Relaxed structures from a DFT study of interstitial H in amorphous In-Ga oxide (In:Ga = 1:1)

They can include metastable forms and reference structures, such as a clean host or a free molecule. Learned potentials proposed many of the starting structures, and made any amorphous part.

A periodic cell (Ga36HIn36O108, charge -1), relaxed in HSE06:
181
Lattice="13.1988 0 0 0 13.1988 0 0 0 13.1988" pbc="T T T"
Ga 7.393 12.309 0.108
In 4.798 10.075 0.199
In 7.033 7.613 0.291
O 0.829 3.776 0.448
In 12.208 9.607 0.392
Ga 10.435 12.973 0.379
H 3.055 0.76 0.469
Ga 5.135 4.955 0.462
Ga 6.124 1.871 0.576
O 9.044 6.939 0.653
O 1.884 6.261 0.809
O 3.022 8.977 0.755
O 11.746 11.692 0.805
O 1.396 11.672 0.937
O 12.931 1.11 1.232
O 4.527 1.36 1.24
In 12.549 4.989 1.194
In 9.036 2.92 1.321
O 11.053 3.481 1.256
O 6.575 9.281 1.453
O 9.647 0.898 1.625
O 6.003 6.139 1.604
Ga 13.157 12.527 1.643
O 3.849 4.254 1.716
O 4.003 11.226 1.685
O 0.511 9.314 1.836
O 12.024 6.846 1.873
Ga 10.229 7.442 1.937
Ga 2.302 10.264 1.894
O 6.994 12.396 1.899
O 10.684 9.229 1.967
O 7.209 2.081 2.093
Ga 12.034 2.315 2.293
Ga 3.943 2.536 2.483
In 2.82 5.95 2.643
O 8.383 4.197 2.912
Ga 13.158 7.936 2.938
O 13.034 3.751 3.001
In 5.307 11.934 3.05
In 8.308 0.269 3.23
Ga 6.97 9.199 3.2
O 2.39 1.879 3.251
O 12.959 12.251 3.431
Ga 5.904 6.259 3.467
O 1.109 6.716 3.62
O 9.857 6.845 3.625
O 4.251 7.078 3.635
Ga 6.92 3.15 3.683
O 2.447 10.054 3.748
O 11.447 1.575 3.805
In 10.634 10.256 3.75
O 9.955 12.239 3.76
O 5.09 2.637 3.927
Ga 1.316 3.257 3.889
O 7.084 7.545 3.966
Ga 9.412 5.122 4.067
O 5.624 10.072 4.106
O 8.574 9.694 4.194
O 2.579 4.537 4.256
O 12.471 8.999 4.293
Ga 11.514 13 4.431
O 4.335 12.995 4.506
O 6.179 4.796 4.624
In 0.7 10.779 4.628
O 7.954 1.907 4.657
O 6.987 12.408 4.657
In 4.035 8.866 4.845
In 2.579 0.792 5.074
O 10.601 4.178 5.074
In 8.774 7.751 5.311
O 0.837 2.299 5.429
O 11.702 11.079 5.473
In 11.951 2.602 5.594
In 4.344 3.766 5.561
In 1.445 6.181 5.616
O 8.552 5.714 5.67
O 1.516 12.418 5.744
In 7.697 10.779 5.818
O 2.59 7.926 5.921
Ga 5.572 12.902 5.879
O 11.578 0.516 6.115
O 0.08 4.658 6.35
Ga 7.688 1.904 6.497
O 10.314 8.373 6.52
In 12.228 9.041 6.484
O 3.258 2.148 6.562
O 5.451 6.648 6.648
O 0.926 10.057 6.63
O 5.954 1.303 6.692
Ga 9.782 4.344 6.743
Ga 6.938 5.218 6.655
O 2.966 4.989 6.751
O 5.008 9.342 6.798
O 7.723 8.872 6.892
O 8.112 3.617 7.001
O 0.213 7.371 7.03
O 9.194 11.332 7.244
O 6.408 11.703 7.202
O 3.953 12.447 7.178
In 1.58 3.37 7.276
O 5.57 4.075 7.288
In 11.204 12.12 7.335
O 10.993 3.013 7.406
Ga 1.9 11.635 7.361
Ga 1.938 8.693 7.521
Ga 6.205 8.035 7.634
O 8.724 0.931 7.657
Ga 4.048 6.112 7.746
Ga 4.764 10.821 7.887
O 10.375 5.544 8.01
In 12.424 5.763 7.986
O 7.492 6.253 8.135
In 4.431 1.07 8.212
In 9.479 9.366 8.229
O 11.552 10.2 8.23
O 2.925 10.32 8.273
Ga 10.193 1.778 8.458
O 2.929 7.374 8.469
O 0.636 12.185 8.615
In 7.876 12.372 8.685
O 11.269 0.346 8.941
O 0.96 2.213 8.934
O 1.024 4.866 8.867
Ga 9.018 6.236 9.078
Ga 5.49 3.944 9.153
O 1.031 8.978 9.291
O 4.195 2.714 9.395
O 4.604 5.519 9.428
O 5.814 8.104 9.437
O 6.29 0.402 9.543
Ga 1.184 0.487 9.569
O 3.038 0.276 9.703
O 9.582 7.866 9.67
O 8.275 10.46 9.718
O 5.128 10.839 9.724
In 1.466 6.9 9.809
In 12.858 10.542 9.843
O 12.494 6.793 9.853
O 9.616 2.544 10.024
Ga 0.818 3.662 10.232
O 6.874 3.505 10.29
In 2.715 9.91 10.406
O 8.879 13.062 10.418
In 7.765 1.605 10.69
In 6.592 9.557 10.678
Ga 10.732 13.162 10.67
O 9.067 5.445 10.811
O 11.19 11.375 10.811
In 4.806 6.864 10.992
In 5.003 12.556 11.005
O 12.501 3.168 11.169
O 0.613 0.246 11.309
In 3.713 1.786 11.283
O 2.83 7.909 11.257
In 10.55 3.811 11.425
O 1.063 5.583 11.44
O 0.995 10.717 11.409
O 2.111 3.128 11.496
In 9.505 10.37 11.528
Ga 12.671 6.612 11.661
Ga 7.464 4.502 11.752
In 9.676 7.261 11.82
O 3.464 11.274 11.898
O 8.127 8.779 11.965
O 6.533 6.039 12.103
O 10.912 8.918 12.148
O 11.008 0.858 12.223
O 5.425 8.51 12.195
O 6.255 11.286 12.271
Ga 1.789 12.171 12.326
O 3.887 5.382 12.373
O 8.81 3.451 12.541
O 11.361 5.648 12.469
O 0.221 8.055 12.534
O 7.119 0.841 12.618
In 0.405 1.928 12.592
Ga 2.153 4.752 12.73
O 2.378 0.724 12.96
Ga 1.994 7.833 12.996
O 6.175 3.572 13.059
O 9.108 11.754 13.057

A periodic cell (Ga36In36O108), relaxed in r2SCAN:
180
Lattice="13.1988 0 0 0 13.1988 0 0 0 13.1988" pbc="T T T"
Ga 7.368 12.212 0.067
In 4.849 9.965 0.211
Ga 5.131 4.771 0.327
In 7.031 7.448 0.281
In 12.189 9.671 0.361
Ga 10.383 12.993 0.384
O 0.936 3.837 0.551
O 9.06 6.869 0.648
Ga 5.948 1.638 0.653
O 3.01 8.999 0.734
O 1.8 6.343 0.803
O 11.755 11.782 0.754
O 1.503 11.813 0.925
O 11.041 3.413 0.966
In 12.558 5.068 1.116
O 12.978 1.157 1.159
In 8.964 3.009 1.325
O 6.578 9.188 1.38
O 9.508 0.953 1.554
O 6.019 5.924 1.557
Ga 13.196 12.576 1.593
O 3.846 4.144 1.687
O 4.077 11.139 1.696
O 4.67 0.958 1.751
O 12.034 6.925 1.843
O 0.51 9.426 1.806
O 7.056 2.352 1.931
Ga 10.233 7.49 1.904
O 10.646 9.289 1.917
Ga 2.33 10.326 1.868
O 7.025 12.425 1.855
Ga 12.016 2.341 2.174
Ga 3.896 2.449 2.512
In 2.825 5.933 2.581
O 12.908 3.81 2.95
O 8.385 4.25 2.909
Ga 13.183 8.01 2.9
In 5.193 12.283 2.918
Ga 6.93 9.244 3.132
In 8.328 0.246 3.247
O 2.289 1.894 3.23
Ga 5.895 6.256 3.394
O 13.016 12.35 3.39
O 4.256 7.107 3.538
Ga 6.842 3.209 3.649
O 1.124 6.771 3.568
O 9.88 6.913 3.607
O 10.002 12.257 3.614
O 11.387 1.619 3.686
O 2.442 10.091 3.727
Ga 1.229 3.309 3.817
In 10.598 10.247 3.763
O 7.07 7.56 3.871
O 5.031 2.622 3.985
Ga 9.402 5.201 4.043
O 8.521 9.745 4.147
O 5.675 10.16 4.123
O 2.515 4.562 4.219
O 12.477 9.051 4.268
Ga 11.527 13.04 4.346
O 7.904 1.944 4.582
O 6.151 4.817 4.594
In 0.691 10.834 4.598
O 6.925 12.513 4.629
O 4.205 12.973 4.595
In 4.039 8.911 4.775
O 10.567 4.226 5.042
In 2.465 0.853 5.097
In 8.748 7.811 5.249
O 0.776 2.355 5.389
O 11.69 11.167 5.418
In 11.881 2.654 5.523
In 4.27 3.789 5.555
O 8.514 5.774 5.629
In 1.413 6.226 5.568
In 7.396 10.703 5.735
O 1.399 12.485 5.771
Ga 5.536 13 5.846
O 2.617 7.947 5.896
O 11.456 0.601 6.024
O 0.026 4.704 6.31
Ga 7.658 1.946 6.443
O 10.303 8.505 6.417
In 12.235 9.113 6.488
O 3.2 2.173 6.627
Ga 6.894 5.244 6.573
O 5.397 6.653 6.593
O 0.917 10.109 6.612
O 5.922 1.357 6.724
Ga 9.746 4.403 6.711
O 2.909 5.015 6.732
O 5.066 9.37 6.735
O 8.079 3.658 6.941
O 7.694 8.861 6.867
O 0.217 7.419 7.022
O 9.06 11.376 7.14
O 5.542 4.082 7.245
O 6.291 11.787 7.188
In 11.064 12.187 7.234
In 1.5 3.404 7.268
O 3.81 12.497 7.302
O 10.966 3.083 7.4
Ga 1.919 11.696 7.354
Ga 1.916 8.72 7.479
Ga 6.199 7.993 7.615
O 8.664 0.998 7.664
Ga 3.992 6.15 7.712
Ga 4.712 10.812 7.84
O 10.327 5.677 7.894
In 12.377 5.804 7.961
O 7.437 6.264 8.094
In 9.456 9.465 8.142
O 2.914 10.285 8.212
O 11.54 10.333 8.211
In 4.403 1.112 8.259
Ga 10.158 1.845 8.447
O 2.894 7.405 8.466
In 7.826 12.403 8.632
O 0.819 12.265 8.734
O 11.204 0.367 8.89
O 0.945 4.873 8.853
O 1.144 2.214 9.019
Ga 9.007 6.386 8.98
Ga 5.546 4.004 9.09
O 0.985 9.042 9.272
O 4.544 5.502 9.389
O 5.791 8.017 9.419
O 4.352 2.715 9.533
O 6.192 0.392 9.625
O 9.577 7.997 9.598
Ga 1.365 0.517 9.732
O 8.221 10.492 9.685
O 5.079 10.679 9.675
O 12.421 6.852 9.827
In 1.388 6.974 9.784
In 12.888 10.66 9.852
O 3.289 0.334 10.014
O 9.647 2.52 10.08
O 6.957 3.518 10.166
Ga 0.818 3.705 10.254
In 2.727 9.931 10.369
O 8.793 13.059 10.408
Ga 10.651 13.176 10.612
O 9.062 5.603 10.696
In 6.62 9.437 10.654
In 7.739 1.622 10.754
O 11.19 11.435 10.851
In 5.041 12.369 10.903
In 4.714 6.831 10.967
O 2.799 7.942 11.235
O 12.67 3.046 11.306
O 0.649 0.271 11.407
In 3.815 2.101 11.437
Ga 7.715 4.615 11.433
O 1.006 5.641 11.422
O 1.097 10.818 11.405
O 2.182 3.342 11.49
In 9.483 10.346 11.462
Ga 12.617 6.659 11.639
In 10.71 3.155 11.807
In 9.748 7.247 11.819
O 3.575 11.277 11.931
O 8.138 8.69 11.95
O 10.913 8.951 12.107
O 10.786 0.948 12.179
O 6.471 5.707 12.19
O 5.46 8.357 12.197
O 6.3 11.137 12.209
Ga 1.976 12.304 12.341
O 3.844 5.494 12.414
O 6.753 0.653 12.503
O 8.628 3.328 12.466
O 11.371 5.664 12.503
O 0.19 8.13 12.482
In 0.833 1.964 12.7
Ga 2.122 4.88 12.735
O 2.767 0.871 12.776
O 5.296 3.004 12.769
Ga 1.949 7.907 12.968
O 9.104 11.755 13.007
